Relaxed structures: Nb2C

Films of Nb2C with (11-20) faces were cut to different thicknesses. Each has the bulk's composition, and bare surfaces. The in-plane lattice was held at the bulk's, and all atoms relaxed.

The (11-20) surface of Nb2C (P-31m), 5.4 Å film, relaxed in r2SCAN:
18
Lattice="9.407 0 0 0 4.9487 0 0 0 17.5073" pbc="T T F"
Nb 3.08 3.743 6.769
Nb 6.327 3.743 6.769
Nb 0 3.827 6.835
C 4.704 0.059 7.226
C 1.489 2.527 7.4
C 7.918 2.527 7.4
Nb 3.073 1.209 8.146
Nb 6.334 1.209 8.146
Nb 0 1.306 8.37
Nb 4.704 3.643 9.137
Nb 1.631 3.74 9.361
Nb 7.776 3.74 9.361
C 3.215 2.422 10.108
C 6.192 2.422 10.108
C 0 4.89 10.281
Nb 4.704 1.122 10.672
Nb 1.623 1.206 10.739
Nb 7.784 1.206 10.739

The (11-20) surface of Nb2C (P-31m), 5.4 Å film, relaxed in PBEsol:
18
Lattice="9.33 0 0 0 4.9235 0 0 0 17.5073" pbc="T T F"
Nb 3.085 3.708 6.764
Nb 6.245 3.708 6.764
Nb 0 3.807 6.846
C 4.665 0.067 7.269
C 1.488 2.507 7.396
C 7.842 2.507 7.396
Nb 3.06 1.21 8.169
Nb 6.271 1.21 8.169
Nb 0 1.299 8.362
Nb 4.665 3.624 9.146
Nb 1.606 3.713 9.338
Nb 7.725 3.713 9.338
C 3.177 2.416 10.112
C 6.153 2.416 10.112
C 0 4.856 10.238
Nb 4.665 1.116 10.662
Nb 1.58 1.215 10.744
Nb 7.75 1.215 10.744

The (11-20) surface of Nb2C (P-31m), 8.1 Å film, relaxed in r2SCAN:
27
Lattice="9.407 0 0 0 4.9487 0 0 0 20.2007" pbc="T T F"
Nb 0 3.652 6.671
Nb 3.114 3.77 6.823
Nb 6.293 3.77 6.823
C 4.704 0.132 7.306
C 1.515 2.443 7.317
C 7.892 2.443 7.317
Nb 0 1.191 8.217
Nb 3.1 1.282 8.26
Nb 6.307 1.282 8.26
Nb 1.571 3.723 9.239
Nb 4.704 3.711 9.198
Nb 7.836 3.723 9.239
C 0 0 10.1
C 3.154 2.474 10.1
C 6.253 2.474 10.1
Nb 1.571 1.225 10.962
Nb 4.704 1.238 11.003
Nb 7.836 1.225 10.962
Nb 3.1 3.666 11.941
Nb 6.307 3.666 11.941
Nb 0 3.758 11.984
C 1.515 2.505 12.883
C 7.892 2.505 12.883
C 4.704 4.816 12.895
Nb 3.114 1.179 13.378
Nb 6.293 1.179 13.378
Nb 0 1.296 13.529

The (11-20) surface of Nb2C (P-31m), 8.1 Å film, relaxed in PBEsol:
27
Lattice="9.33 0 0 0 4.9235 0 0 0 20.2007" pbc="T T F"
Nb 0 3.652 6.709
Nb 3.105 3.739 6.831
Nb 6.225 3.739 6.831
C 4.665 0.132 7.336
C 1.51 2.427 7.332
C 7.82 2.427 7.332
Nb 0 1.2 8.248
Nb 3.075 1.271 8.283
Nb 6.255 1.271 8.283
Nb 1.556 3.701 9.237
Nb 4.665 3.691 9.208
Nb 7.774 3.701 9.237
C 0 0 10.1
C 3.124 2.462 10.1
C 6.206 2.462 10.1
Nb 1.556 1.222 10.963
Nb 4.665 1.233 10.992
Nb 7.774 1.222 10.963
Nb 3.075 3.652 11.918
Nb 6.255 3.652 11.918
Nb 0 3.724 11.953
C 1.51 2.497 12.869
C 7.82 2.497 12.869
C 4.665 4.792 12.865
Nb 3.105 1.185 13.37
Nb 6.225 1.185 13.37
Nb 0 1.271 13.491

The (11-20) surface of Nb2C (P-31m), 10.8 Å film, relaxed in r2SCAN:
36
Lattice="9.407 0 0 0 4.9487 0 0 0 22.8941" pbc="T T F"
Nb 0 3.651 6.655
Nb 3.108 3.792 6.82
Nb 6.299 3.792 6.82
C 4.704 0.133 7.331
C 1.511 2.448 7.3
C 7.896 2.448 7.3
Nb 0 1.206 8.221
Nb 3.098 1.304 8.244
Nb 6.309 1.304 8.244
Nb 1.584 3.739 9.211
Nb 4.704 3.739 9.233
Nb 7.824 3.739 9.211
C 0 0.028 10.09
C 3.149 2.478 10.1
C 6.258 2.478 10.1
Nb 1.593 1.238 10.982
Nb 4.704 1.22 10.967
Nb 7.814 1.238 10.982
Nb 0 3.728 11.927
Nb 3.111 3.71 11.913
Nb 6.296 3.71 11.913
C 1.555 2.471 12.794
C 7.853 2.471 12.794
C 4.704 4.921 12.804
Nb 0 1.21 13.661
Nb 3.12 1.21 13.683
Nb 6.287 1.21 13.683
Nb 1.606 3.644 14.65
Nb 7.801 3.644 14.65
Nb 4.704 3.742 14.673
C 3.192 2.501 15.594
C 6.215 2.501 15.594
C 0 4.816 15.563
Nb 1.596 1.157 16.074
Nb 7.811 1.157 16.074
Nb 4.704 1.297 16.239

The (11-20) surface of Nb2C (P-31m), 10.8 Å film, relaxed in PBEsol:
36
Lattice="9.33 0 0 0 4.9235 0 0 0 22.8941" pbc="T T F"
Nb 0 3.651 6.701
Nb 3.099 3.76 6.837
Nb 6.231 3.76 6.837
C 1.507 2.434 7.328
C 7.823 2.434 7.328
C 4.665 0.132 7.367
Nb 0 1.215 8.261
Nb 3.075 1.293 8.278
Nb 6.255 1.293 8.278
Nb 1.567 3.715 9.226
Nb 4.665 3.718 9.249
Nb 7.763 3.715 9.226
C 0 0.024 10.104
C 3.12 2.466 10.11
C 6.21 2.466 10.11
Nb 1.577 1.234 10.987
Nb 4.665 1.222 10.978
Nb 7.753 1.234 10.987
Nb 0 3.701 11.917
Nb 3.088 3.69 11.907
Nb 6.242 3.69 11.907
C 1.545 2.458 12.784
C 7.785 2.458 12.784
C 4.665 4.899 12.79
Nb 0 1.206 13.645
Nb 3.098 1.209 13.668
Nb 6.232 1.209 13.668
Nb 1.59 3.631 14.616
Nb 7.74 3.631 14.616
Nb 4.665 3.708 14.633
C 0 4.792 15.527
C 3.158 2.489 15.566
C 6.172 2.489 15.566
Nb 1.566 1.164 16.057
Nb 7.764 1.164 16.057
Nb 4.665 1.273 16.193
